Relaxed structures from a DFT study of these cases:
- tetrakis(dimethylamido)hafnium adsorbed on a full inhibitor layer of 1-hexyne (bound by BuCCH → C6H9* + ½ H2; 6.1 per nm²) on bare Cu(111)
- the reaction Hf(NMe2)4 → Hf(NMe2)3* + NMe2* (Hf(NMe2)4 = tetrakis(dimethylamido)hafnium) at a full inhibitor layer of 1-hexyne (bound by BuCCH → C6H9* + ½ H2; 6.1 per nm²) on bare Cu(111)
- the reaction Hf(NMe2)4 → C8H23HfN4* + H* (by C-H scission; Hf(NMe2)4 = tetrakis(dimethylamido)hafnium) at a full inhibitor layer of 1-hexyne (bound by BuCCH → C6H9* + ½ H2; 6.1 per nm²) on bare Cu(111)
- tetrakis(dimethylamido)hafnium adsorbed on a full inhibitor layer of 1-hexyne (bound by BuCCH → C6H9* + ½ H2; 6.1 per nm²), less one molecule per cell, on bare Cu(111)
- the reaction Hf(NMe2)4 → C8H23HfN4* + H* (by C-H scission; Hf(NMe2)4 = tetrakis(dimethylamido)hafnium) at a full inhibitor layer of 1-hexyne (bound by BuCCH → C6H9* + ½ H2; 6.1 per nm²), less one molecule per cell, on bare Cu(111)
- the reaction Hf(NMe2)4 → Hf(NMe2)3* + NMe2* (Hf(NMe2)4 = tetrakis(dimethylamido)hafnium) at a full inhibitor layer of 1-hexyne (bound by BuCCH → C6H9* + ½ H2; 6.1 per nm²), less one molecule per cell, on bare Cu(111)

They can include metastable forms and reference structures, such as a clean host or a free molecule. Learned potentials proposed many of the starting structures, and made any amorphous part.

A slab (C48Cu108H72), relaxed in r2SCAN+rVV10 with the first 54 atoms held:
228
Lattice="13.0813 0 0 -6.5407 11.3288 0 0 0 27.5" pbc="T T F"
Cu 2.907 0 6
Cu 7.267 0 6
Cu 11.628 0 6
Cu 0.727 1.259 6
Cu 5.087 1.259 6
Cu 9.448 1.259 6
Cu -1.454 2.518 6
Cu 2.907 2.518 6
Cu 7.267 2.518 6
Cu 0.727 3.776 6
Cu 5.087 3.776 6
Cu 9.448 3.776 6
Cu -1.454 5.035 6
Cu 2.907 5.035 6
Cu 7.267 5.035 6
Cu -3.634 6.294 6
Cu 0.727 6.294 6
Cu 5.087 6.294 6
Cu -1.454 7.553 6
Cu 2.907 7.553 6
Cu 7.267 7.553 6
Cu -3.634 8.811 6
Cu 0.727 8.811 6
Cu 5.087 8.811 6
Cu -5.814 10.07 6
Cu -1.453 10.07 6
Cu 2.907 10.07 6
Cu 1.454 0 8.055
Cu 5.814 0 8.055
Cu 10.174 0 8.055
Cu -0.727 1.259 8.055
Cu 3.634 1.259 8.055
Cu 7.994 1.259 8.055
Cu 1.454 2.518 8.055
Cu 5.814 2.518 8.055
Cu 10.174 2.518 8.055
Cu -0.727 3.776 8.055
Cu 3.634 3.776 8.055
Cu 7.994 3.776 8.055
Cu -2.907 5.035 8.055
Cu 1.454 5.035 8.055
Cu 5.814 5.035 8.055
Cu -0.727 6.294 8.055
Cu 3.634 6.294 8.055
Cu 7.994 6.294 8.055
Cu -2.907 7.553 8.055
Cu 1.454 7.553 8.055
Cu 5.814 7.553 8.055
Cu -5.087 8.811 8.055
Cu -0.727 8.811 8.055
Cu 3.634 8.811 8.055
Cu -2.907 10.07 8.055
Cu 1.454 10.07 8.055
Cu 5.814 10.07 8.055
Cu 10.896 1.249 10.054
Cu 2.18 1.254 10.074
Cu 6.539 1.252 10.072
Cu 0.01 2.503 10.115
Cu 4.354 2.503 10.128
Cu 8.703 2.524 10.101
Cu 2.173 3.769 10.131
Cu 6.527 3.766 10.13
Cu 10.884 3.779 10.115
Cu -0.007 5.021 10.063
Cu 4.354 5.03 10.07
Cu 8.717 5.033 10.075
Cu -2.184 6.284 10.131
Cu 2.172 6.279 10.138
Cu 6.535 6.281 10.126
Cu -0.008 7.539 10.137
Cu 4.347 7.543 10.136
Cu 8.711 7.54 10.128
Cu -2.181 8.804 10.07
Cu 2.175 8.801 10.07
Cu 6.536 8.806 10.072
Cu 4.353 10.043 10.111
Cu -4.363 10.052 10.13
Cu -0.002 10.054 10.136
Cu -6.527 11.316 10.101
Cu -2.189 11.318 10.126
Cu 2.161 11.309 10.111
Cu 11.621 0.034 12.076
Cu 9.48 1.272 12.076
Cu 11.611 2.489 12.102
Cu 2.889 0.012 12.159
Cu 7.27 0.011 12.176
Cu 0.702 1.254 12.195
Cu 5.108 1.254 12.162
Cu 2.914 2.531 12.158
Cu 7.29 2.534 12.158
Cu 0.704 3.767 12.167
Cu 5.073 3.789 12.163
Cu 9.457 3.755 12.194
Cu -1.448 5.011 12.166
Cu 2.917 5.031 12.181
Cu 7.286 5.026 12.16
Cu -3.624 6.308 12.157
Cu 0.708 6.263 12.171
Cu 5.094 6.316 12.154
Cu -1.463 7.561 12.178
Cu 2.875 7.562 12.18
Cu 7.251 7.568 12.163
Cu -3.617 8.806 12.164
Cu 0.749 8.79 12.18
Cu 5.094 8.818 12.177
Cu -5.813 10.094 12.158
Cu -1.438 10.09 12.154
Cu 2.935 10.12 12.154
C 2.146 1.223 13.578
C 6.517 1.232 13.588
C -0.037 4.986 13.599
C 4.342 5.013 13.585
C 8.684 5.006 13.578
C -2.211 8.799 13.582
C 2.163 8.818 13.594
C 6.506 8.785 13.59
C 2.586 1.887 14.535
C 9.12 5.687 14.525
C 6.902 1.911 14.557
C 4.773 5.638 14.571
C 6.953 9.408 14.57
C -1.807 9.457 14.558
C 2.581 9.453 14.579
H 9.654 0.776 14.721
H 4.633 11.24 14.674
C 0.065 5.089 14.829
C 10.332 0.164 15.331
H -0.658 1.999 15.46
H 10.909 2.875 15.477
H 2.74 3.639 15.645
H -2.428 6.611 15.585
C 3.047 2.587 15.714
H 4.147 2.608 15.703
C 7.323 2.645 15.73
H 8.404 2.835 15.667
H 6.858 3.641 15.707
C -3.5 6.397 15.698
H 6.356 6.392 15.685
H -3.988 7.382 15.726
H 4.901 7.359 15.731
C -5.641 10.096 15.746
H -4.545 10.167 15.682
C -1.379 10.183 15.733
C 3.069 10.197 15.722
H -0.293 10.343 15.675
H -5.996 11.136 15.725
H -1.821 11.19 15.701
C 5.26 6.32 15.75
C 11.555 2.233 16.085
H 1.977 6.56 16.088
H 0.473 7.439 16.116
C 0.233 5.298 16.248
H 3.749 9.565 16.31
H 2.229 10.435 16.391
C 10.827 0.967 16.522
C 0.995 6.591 16.574
H 0.762 4.443 16.693
H -0.75 5.323 16.742
H -1.182 2.813 16.945
H 2.843 0.906 17.048
H 7.469 0.944 17.042
C 6.988 1.929 17.042
H 1.442 1.956 17.007
C 2.538 1.958 17.017
H 5.167 4.595 17.044
H 9.848 4.674 16.967
C 9.315 5.632 17
C -1.743 9.484 17.049
H 11.493 0.344 17.134
H 5.91 1.738 17.083
H 8.249 5.384 17.055
H 3.755 5.625 17.129
C 4.848 5.643 17.063
H 7.4 8.394 17.072
H -1.232 8.517 17.094
H -2.815 9.259 17.052
H 5.932 9.346 17.087
C 7.024 9.423 17.059
H 9.977 1.226 17.169
H 2.887 8.056 18.012
H 1.363 8.937 18.05
C 1.136 6.785 18.076
H 4.14 2.702 18.242
H 8.502 2.895 18.221
H 2.728 3.729 18.217
H 6.954 3.705 18.248
H 6.519 6.327 18.229
C -3.354 6.415 18.237
H -2.288 6.658 18.174
H -3.878 7.378 18.246
H -4.474 10.268 18.24
H -0.324 10.575 18.238
H -1.927 11.268 18.233
C 3.044 2.681 18.257
C 7.422 2.714 18.27
C 5.424 6.337 18.288
H 5.138 7.394 18.274
C -5.565 10.174 18.287
C -1.387 10.314 18.273
H -5.953 11.198 18.263
C 1.882 8.058 18.442
H 1.65 5.917 18.506
H 0.138 6.796 18.534
C 9.447 5.667 19.533
H 1.978 8.179 19.523
H 2.901 1.011 19.636
H 7.567 1.035 19.636
H 1.468 2.036 19.6
C 2.561 2.046 19.553
C 7.075 2.009 19.574
H 9.982 4.713 19.559
H 8.381 5.446 19.639
C 4.971 5.703 19.596
H 7.512 8.481 19.648
C 7.115 9.499 19.591
C -1.696 9.601 19.582
H 5.997 1.838 19.654
H 5.266 4.652 19.65
H 3.883 5.743 19.692
H -1.132 8.667 19.66
H -2.758 9.349 19.655
H 6.027 9.43 19.678
H 2.928 2.59 20.426
H 7.385 2.596 20.441
H -3.325 6.247 20.405
H -1.439 10.219 20.445
H 5.401 6.216 20.459
H -5.597 10.051 20.457
